Relaxed structures: Ga2GeO5

In Ga2GeO5, one Ga atom in 8 (5-fold site) was replaced by B or C. All runs used one cell of 32 atoms, in which the atoms and the lattice relaxed.

Ga2GeO5 (Pnnm), relaxed in r2SCAN+D3(BJ)-ATM:
{"group": "Pnnm", "cell": {"a": 8.097, "b": 8.269, "c": 5.836}, "sites": [["Ga", "4e", 0, 0, 0.2438], ["Ga", "4g", 0.1306, 0.3602, 0], ["Ge", "4g", 0.2467, 0.7516, 0], ["O", "4g", 0.0683, 0.1389, 0.5], ["O", "4g", 0.0747, 0.1367, 0], ["O", "4g", 0.1005, 0.5984, 0], ["O", "8h", 0.2288, 0.8739, 0.2439]]}

Ga2GeO5 (Pnnm), relaxed in PBE0:
{"group": "Pnnm", "cell": {"a": 8.131, "b": 8.295, "c": 5.843}, "sites": [["Ga", "4e", 0, 0, 0.2436], ["Ga", "4g", 0.1303, 0.36, 0], ["Ge", "4g", 0.2459, 0.7503, 0], ["O", "4g", 0.0706, 0.1366, 0.5], ["O", "4g", 0.0727, 0.1368, 0], ["O", "4g", 0.1, 0.5982, 0], ["O", "8h", 0.2295, 0.872, 0.2437]]}
